Relaxed surfaces of Tm4As3S3 (P4mm)

Miller indices refer to the conventional cell with roughly a = 3.8 Å, c = 13.8 Å. A slab's termination, or an adsorbate's site, needn't be the most stable one. Unless it was free, the lattice is the bulk crystal's, which may come from another functional.

A (001) slab (3 As, 3 S and 4 Tm atoms), relaxed in r2SCAN with the first 2 atoms held:
10
Lattice="3.864 0 0 0 3.864 0 0 0 26.927" pbc="T T F"
S 0 0 13.185
Tm 1.932 1.932 14.07
As 0 0 7.646
Tm 1.932 1.932 7.881
Tm 0 0 10.534
S 1.932 1.932 10.592
As 1.932 0 16.29
As 0 1.932 16.29
Tm 0 0 18.638
S 1.932 1.932 19.418

A (001) slab (3 As, 3 S and 4 Tm atoms), relaxed in r2SCAN with the first 2 atoms held:
10
Lattice="3.864 0 0 0 3.864 0 0 0 26.9214" pbc="T T F"
Tm 0 0 12.997
S 1.932 1.932 13.742
S 0 0 7.585
Tm 1.932 1.932 8.368
As 1.932 0 10.725
As 0 1.932 10.725
As 0 0 16.372
Tm 1.932 1.932 16.361
Tm 0 0 19.065
S 1.932 1.932 19.335

A (111) slab (12 As, 12 S and 16 Tm atoms), relaxed in r2SCAN with the first 18 atoms held:
40
Lattice="5.4645 0 0 2.7322 14.5116 0 0 0 25.1936" pbc="T T F"
S 5.464 2.452 10.474
Tm 5.464 5.03 10.968
As 2.732 5.091 10.98
As 4.098 13.753 11.249
As 6.831 13.753 11.249
Tm 2.732 7.86 11.51
S 5.464 7.882 11.515
S 2.732 10.466 12.01
Tm 5.464 11.336 12.177
Tm 5.464 1.206 13.017
S 2.732 1.938 13.157
Tm 2.732 4.516 13.651
As 5.464 4.576 13.663
As 4.098 13.238 13.933
As 6.831 13.238 13.933
Tm 5.464 7.346 14.194
S 2.732 7.368 14.198
S 5.464 9.952 14.693
S 2.732 2.927 7.817
Tm 5.464 2.276 7.958
As 5.464 5.624 8.069
Tm 2.732 5.514 8.308
As 3.968 14.219 8.455
As 6.961 14.219 8.455
S 2.732 8.341 8.824
Tm 5.464 8.319 8.955
S 5.464 10.893 9.439
Tm 2.732 11.833 9.592
Tm 2.732 1.653 10.32
Tm 2.732 10.886 14.866
Tm 2.732 0.715 15.609
S 5.464 1.498 15.744
Tm 5.464 4.017 16.315
As 2.732 4.081 16.611
Tm 2.732 6.87 16.743
As 4.225 12.766 16.731
As 6.704 12.766 16.731
S 5.464 6.912 16.877
Tm 5.464 10.274 17.201
S 2.732 9.476 17.333

A (110) slab (24 As, 24 S and 32 Tm atoms), relaxed in r2SCAN:
80
Lattice="5.4645 0 0 0 28.5042 0 0 0 26.229" pbc="T T F"
As 1.216 0.008 7.694
As 4.249 0.008 7.694
As 2.732 5.852 8.666
As 2.732 19.854 8.819
Tm 2.732 2.283 9.018
S 0 3.124 9.021
Tm 0 5.694 8.984
S 0 22.674 9
S 0 8.755 9.072
S 0 17.234 9.127
Tm 0 19.846 9.114
Tm 2.732 22.691 9.146
S 2.732 25.301 9.094
Tm 0 26.307 9.063
Tm 2.732 8.586 9.204
S 2.732 11.218 9.187
Tm 2.732 16.691 9.41
Tm 0 11.859 9.493
As 1.35 14.265 10.237
As 4.114 14.265 10.237
As 1.381 0.027 10.275
As 4.084 0.027 10.275
Tm 0 2.302 11.618
Tm 2.732 5.633 11.608
Tm 2.732 26.312 11.629
S 2.732 3.029 11.656
As 0 5.713 11.7
Tm 2.732 19.889 11.746
S 2.732 22.707 11.748
Tm 0 22.752 11.72
S 0 25.42 11.719
Tm 0 8.498 11.776
S 2.732 8.507 11.796
As 0 19.921 11.826
Tm 2.732 12.165 11.881
Tm 0 16.47 11.85
S 2.732 17.273 11.905
S 0 11.167 11.968
As 1.377 0.04 13.03
As 4.087 0.04 13.03
As 1.355 14.292 13.199
As 4.11 14.292 13.199
S 0 3.021 14.324
S 2.732 25.419 14.261
Tm 0 26.417 14.348
Tm 2.732 2.218 14.379
As 2.732 5.669 14.403
S 0 22.759 14.433
Tm 0 5.637 14.483
S 0 8.455 14.481
Tm 2.732 8.5 14.509
S 2.732 11.168 14.51
As 2.732 19.966 14.529
Tm 2.732 22.75 14.453
Tm 0 12.06 14.6
Tm 2.732 16.554 14.611
S 0 17.281 14.573
Tm 0 19.885 14.621
As 1.382 0.012 15.992
As 4.083 0.012 15.992
As 1.352 14.279 15.954
As 4.113 14.279 15.954
Tm 2.732 26.111 16.736
Tm 0 2.439 16.819
Tm 0 22.838 17.024
S 0 25.471 17.042
S 2.732 2.982 17.102
Tm 2.732 5.594 17.115
Tm 0 8.439 17.083
S 0 11.049 17.135
S 2.732 8.421 17.229
Tm 2.732 12.054 17.166
Tm 0 16.535 17.211
S 2.732 17.376 17.208
Tm 2.732 19.946 17.245
S 2.732 23.007 17.157
As 0 5.602 17.41
As 0 20.104 17.563
As 1.516 14.26 18.535
As 3.948 14.26 18.535
